Relaxed crystal structures

PbEuTe2 (P4/mmm), relaxed in r2SCAN+rVV10:
{"group": "P4/mmm", "cell": {"a": 4.607, "c": 6.526}, "sites": [["Pb", "1a", 0, 0, 0], ["Eu", "1d", 0.5, 0.5, 0.5], ["Te", "1b", 0, 0, 0.5], ["Te", "1c", 0.5, 0.5, 0]]}

EuCN2 (I4/mcm), relaxed in r2SCAN+rVV10:
{"group": "I4/mcm", "cell": {"a": 5.699, "c": 6.48}, "sites": [["Eu", "4a", 0, 0, 0.25], ["C", "4d", 0, 0.5, 0], ["N", "8h", 0.1528, 0.6528, 0]]}

EuCN2 (Pnnm), relaxed in r2SCAN+rVV10:
{"group": "Pnnm", "cell": {"a": 5.242, "b": 6.129, "c": 3.848}, "sites": [["Eu", "2a", 0, 0, 0], ["C", "2c", 0, 0.5, 0], ["N", "4g", 0.1972, 0.3898, 0]]}

SrEuS2 (P4/mmm), relaxed in r2SCAN+rVV10:
{"group": "P4/mmm", "cell": {"a": 4.196, "c": 5.943}, "sites": [["Sr", "1a", 0, 0, 0], ["Eu", "1d", 0.5, 0.5, 0.5], ["S", "1b", 0, 0, 0.5], ["S", "1c", 0.5, 0.5, 0]]}
